Relaxed structures: I4/mmm K2HgO2(101) on P42/mnm MgF2(100)

2 cells of K2HgO2(101) on 4 of MgF2(100), with [11-1] along [01-2]; the film is strained by +1.2% and −1.9% in the plane and +0.7% along its normal. The learned potential PET-MAD placed the film on the substrate, for up to three pairs of terminations. DFT then relaxed up to 6 Å on each side of the interface, with the rest of the substrate held and the rest of the film rigid, and the same atoms of each slab alone.

The interface (64 F, 10 Hg, 20 K, 32 Mg and 20 O atoms), relaxed in r2SCAN+rVV10:
146
Lattice="6.0533 4.5863 0 -6.0533 4.5863 0 0 0 51.2" pbc="T T F"
F -0.001 1.638 6.769
F -3.028 6.224 6.769
F -0.001 6.224 6.769
F 3.026 6.224 6.769
Mg -1.514 2.237 7.751
Mg 1.513 2.237 7.751
Mg -1.514 6.823 7.751
Mg 1.513 6.823 7.751
F -3.027 3.308 8.598
F 0 3.308 8.598
F 3.026 3.308 8.598
F 0 7.894 8.598
F -4.541 5.539 9.21
F -1.514 5.539 9.21
F 1.513 5.539 9.21
F 4.539 5.539 9.21
Mg -0.001 0.003 10.088
Mg -3.028 4.589 10.088
Mg -0.001 4.589 10.088
Mg 3.026 4.589 10.088
F -4.54 3.659 10.977
F -1.514 3.659 10.977
F 1.513 3.659 10.977
F 4.54 3.659 10.977
F 0 1.375 11.498
F -3.027 5.961 11.498
F 0 5.961 11.498
F 3.027 5.961 11.498
Mg -1.513 2.293 12.398
Mg 1.513 2.293 12.398
Mg -1.513 6.879 12.398
Mg 1.513 6.879 12.398
F -3.027 3.198 13.303
F 0 3.198 13.303
F 3.027 3.198 13.303
F 0 7.784 13.303
F -4.54 5.491 13.787
F -1.513 5.491 13.787
F 1.513 5.491 13.787
F 4.54 5.491 13.787
Mg 0 0 14.691
Mg -3.027 4.586 14.691
Mg 0 4.586 14.691
Mg 3.027 4.586 14.691
F -4.54 3.681 15.596
F -1.513 3.681 15.596
F 1.513 3.681 15.596
F 4.54 3.682 15.596
F 0 1.388 16.08
F -3.027 5.975 16.08
F 0 5.975 16.08
F 3.027 5.975 16.08
Mg -1.513 2.293 16.985
Mg 1.513 2.293 16.985
Mg -1.513 6.879 16.985
Mg 1.513 6.879 16.985
F -3.027 3.198 17.89
F 0 3.198 17.89
F 3.027 3.198 17.89
F 0 7.784 17.89
F -4.54 5.491 18.373
F -1.513 5.491 18.373
F 1.513 5.491 18.373
F 4.54 5.491 18.373
Mg 0 0 19.278
Mg -3.027 4.586 19.278
Mg 0 4.586 19.278
Mg 3.027 4.586 19.278
F 1.487 3.653 20.135
F -1.516 3.637 20.213
F -4.539 3.689 20.206
F 4.559 3.684 20.161
F -0.026 1.328 20.732
F -3.006 5.985 20.655
F 0.009 5.998 20.696
F 3.017 5.924 20.754
Mg 1.505 2.286 21.536
Mg 1.483 6.93 21.628
Mg -1.502 6.964 21.599
Mg -1.513 2.188 21.688
F 2.979 3.363 22.286
F -3.01 3.169 22.521
F -0.021 3.203 22.488
F 0.001 7.816 22.637
F -1.527 5.536 22.906
F 1.501 5.585 23.056
F -4.405 5.755 23.063
F 4.52 5.512 23.393
Mg -3.072 4.619 23.756
Mg -0.046 4.613 23.781
Mg 2.948 4.432 23.866
F -1.893 7.725 24.621
Mg -0.3 8.841 24.657
F 1.393 4.013 24.921
F -1.532 4.112 24.9
F -4.458 4.088 24.957
O 5.226 4.869 26.499
K 0.355 2.587 26.702
K -2.861 4.598 27.013
Hg 3.922 3.624 27.39
O 1.806 7.222 27.848
Hg 0.548 5.768 28.076
O 2.642 2.379 28.261
O -0.683 4.256 28.457
K -5.188 4.676 29.084
K -2.139 2.27 29.22
K 1.13 3.426 30.372
K -1.969 5.759 30.377
O -0.421 1.322 31.052
O -3.491 3.686 31.081
Hg 1.332 6.831 31.637
Hg 4.395 4.494 31.652
O 3.128 3.098 32.193
O 0.101 5.391 32.193
K -1.375 3.245 32.791
K -4.402 5.538 32.791
K 1.716 4.239 34.133
K -1.31 6.532 34.133
O 0.243 2.091 34.733
O -2.783 4.384 34.733
Hg 5.032 5.293 35.334
Hg 2.006 7.586 35.334
O 3.769 3.907 35.935
O 0.742 6.2 35.935
K 2.293 1.762 36.533
K -0.734 4.055 36.533
K 2.358 5.048 37.875
K -0.669 7.342 37.875
O 0.885 2.9 38.475
O -2.142 5.194 38.475
Hg -0.38 1.516 39.076
Hg -3.406 3.81 39.076
O 4.429 4.656 39.597
O 1.402 6.949 39.597
K 2.935 2.602 40.328
K -0.092 4.895 40.328
K 3.084 5.963 41.535
K 0.058 8.257 41.535
O 1.565 3.932 42.442
O -1.462 6.225 42.442
Hg 0.321 2.423 42.85
Hg -2.706 4.716 42.85
O -0.912 0.951 43.17
O -3.939 3.245 43.17
K 3.72 3.638 43.94
K 0.693 5.931 43.94

The strained slab of I4/mmm K2HgO2(101) alone (10 Hg, 20 K and 20 O atoms), relaxed in r2SCAN+rVV10:
50
Lattice="6.0533 4.5863 0 -6.0533 4.5863 0 0 0 30.24" pbc="T T F"
K 0.207 2.384 6.565
K -2.82 4.677 6.566
O 4.834 5.091 7.32
O 1.808 7.384 7.32
Hg 3.609 3.613 7.633
Hg 0.582 5.906 7.633
O 2.367 2.098 8.004
O -0.659 4.391 8.004
K -2.204 2.35 8.949
K -5.23 4.643 8.949
K 1 3.434 10.132
K -2.026 5.729 10.133
O -0.514 1.375 10.884
O -3.541 3.668 10.884
Hg 4.302 4.528 11.432
Hg 1.275 6.821 11.432
O 3.048 3.106 11.966
O 0.021 5.399 11.966
K -1.455 3.253 12.564
K -4.481 5.546 12.564
K 1.637 4.247 13.906
K -1.39 6.54 13.906
O 0.164 2.099 14.506
O -2.863 4.392 14.506
Hg 4.953 5.301 15.107
Hg 1.926 7.594 15.107
O 3.689 3.915 15.709
O 0.663 6.208 15.709
K 2.213 1.77 16.306
K -0.813 4.063 16.306
K 2.278 5.056 17.649
K -0.749 7.35 17.649
O 0.805 2.908 18.248
O -2.222 5.202 18.248
Hg -0.459 1.524 18.849
Hg -3.486 3.818 18.849
O 4.35 4.664 19.371
O 1.323 6.957 19.371
K 2.855 2.61 20.101
K -0.172 4.903 20.101
K 3.005 5.971 21.309
K -0.022 8.265 21.309
O 1.485 3.94 22.215
O -1.541 6.233 22.215
Hg 0.241 2.431 22.623
Hg -2.786 4.724 22.623
O -0.992 0.959 22.943
O -4.019 3.253 22.943
K 3.64 3.646 23.714
K 0.613 5.939 23.714
